Relaxed structures: Pm-3m Ca3BiN(110) on Pmc21 ScAlN2(010) [wurtzite (10-10)]

1 cell of Ca3BiN(110) on 2 of ScAlN2(010), with [001] along [001]; the film is strained by +1.2% and −3.7% in the plane and +0.6% along its normal. The learned potential PET-MAD placed the film on the substrate, for up to three pairs of terminations. DFT then relaxed up to 6 Å on each side of the interface, with the rest of the substrate held and the rest of the film rigid, and the same atoms of each slab alone.

The interface (16 Al, 7 Bi, 21 Ca, 39 N and 16 Sc atoms), relaxed in r2SCAN+rVV10:
99
Lattice="0 4.9339 0 -6.6435 0 0 0 0 60.48" pbc="T T F"
Sc -3.328 4.903 6.749
Sc -0.006 4.903 6.749
N -3.328 2.862 6.774
N -0.006 2.862 6.774
Al -4.989 2.433 7.611
Al -1.668 2.433 7.611
N -4.989 0.511 7.756
N -1.667 0.511 7.756
N -4.988 2.97 9.425
N -1.666 2.97 9.425
Al -4.988 4.844 9.545
Al -1.666 4.844 9.545
N -3.326 0.309 10.45
N -0.005 0.309 10.45
Sc -3.325 2.473 10.498
Sc -0.004 2.473 10.498
Sc -3.322 0.003 12.567
Sc 0 0.003 12.567
N -3.322 2.775 12.614
N 0 2.775 12.614
Al -4.983 2.375 13.542
Al -1.661 2.375 13.542
N -4.983 0.497 13.661
N -1.661 0.497 13.661
N -4.983 2.964 15.313
N -1.661 2.964 15.313
Al -4.983 4.842 15.432
Al -1.661 4.842 15.432
N -3.322 0.308 16.359
N 0 0.308 16.359
Sc -3.322 2.47 16.407
Sc 0 2.47 16.407
Sc -3.322 0.003 18.482
Sc 0 0.003 18.482
N -3.322 2.775 18.53
N 0 2.775 18.53
Al -4.983 2.375 19.457
Al -1.661 2.375 19.457
N -4.983 0.497 19.576
N -1.661 0.497 19.576
N -4.983 2.964 21.229
N -1.661 2.964 21.229
Al -4.983 4.842 21.347
Al -1.661 4.842 21.347
N -3.322 0.308 22.275
N 0 0.308 22.275
Sc -3.322 2.47 22.322
Sc 0 2.47 22.322
Sc -6.62 0 24.384
Sc -3.336 0.001 24.389
N -6.63 2.778 24.437
N -3.327 2.776 24.45
Al -1.646 2.369 25.337
N -1.654 0.493 25.415
Al -4.99 2.37 25.378
N -4.98 0.493 25.511
N -1.634 2.951 27.127
N -4.998 2.961 27.176
Al -1.629 4.859 27.18
Al -5.003 4.876 27.328
N -3.259 0.35 28.146
N -0.056 0.37 28.144
Sc -3.308 2.446 28.117
Sc 0 2.429 28.287
Ca -1.874 0.109 30.173
Bi -0.33 2.576 31.526
N -3.463 0.084 31.837
Ca -3.663 2.561 31.823
Ca -5.356 0.095 33.187
Ca -1.969 0.09 33.522
N -0.218 0.093 35.135
Bi -3.582 2.558 35.149
Ca -0.215 2.56 35.133
Ca -5.205 0.092 36.852
Ca -1.883 0.092 36.852
N -3.544 0.092 38.586
Ca -3.544 2.559 38.586
Bi -0.222 2.559 38.586
Ca -5.205 0.092 40.319
Ca -1.883 0.092 40.319
N -0.222 0.092 42.053
Bi -3.544 2.559 42.053
Ca -0.222 2.559 42.053
Ca -5.205 0.092 43.787
Ca -1.883 0.092 43.787
N -3.544 0.092 45.521
Ca -3.544 2.559 45.521
Bi -0.222 2.559 45.521
Ca -5.205 0.092 47.255
Ca -1.883 0.092 47.255
N -0.217 0.092 48.957
Bi -3.581 2.56 48.951
Ca -0.214 2.561 48.975
Ca -1.978 0.091 50.561
Ca -5.309 0.093 50.868
N -3.422 0.092 52.403
Ca -3.702 2.561 52.446
Bi -0.325 2.562 52.403
Ca -1.716 0.095 53.774

The strained slab of Pm-3m Ca3BiN(110) alone (7 Bi, 21 Ca and 7 N atoms), relaxed in r2SCAN+rVV10:
35
Lattice="0 4.9339 0 -6.6435 0 0 0 0 38.4" pbc="T T F"
Ca -1.685 0.076 7.479
N -3.396 0.074 8.845
Ca -3.675 2.543 8.813
Bi -0.309 2.542 8.835
Ca -5.306 0.075 10.374
Ca -1.973 0.075 10.688
N -0.208 0.075 12.271
Bi -3.575 2.542 12.274
Ca -0.206 2.542 12.277
Ca -5.192 0.074 13.998
Ca -1.87 0.074 13.998
N -3.531 0.074 15.732
Ca -3.531 2.541 15.732
Bi -0.209 2.541 15.732
Ca -5.192 0.074 17.466
Ca -1.87 0.074 17.466
N -0.209 0.074 19.2
Bi -3.531 2.541 19.2
Ca -0.209 2.541 19.2
Ca -5.192 0.074 20.934
Ca -1.87 0.074 20.934
N -3.531 0.074 22.668
Ca -3.531 2.541 22.668
Bi -0.209 2.541 22.668
Ca -5.192 0.074 24.402
Ca -1.87 0.074 24.402
N -0.204 0.075 26.104
Bi -3.568 2.543 26.098
Ca -0.201 2.544 26.122
Ca -1.965 0.074 27.708
Ca -5.296 0.076 28.015
N -3.409 0.074 29.55
Bi -0.312 2.545 29.549
Ca -3.689 2.544 29.593
Ca -1.703 0.078 30.921
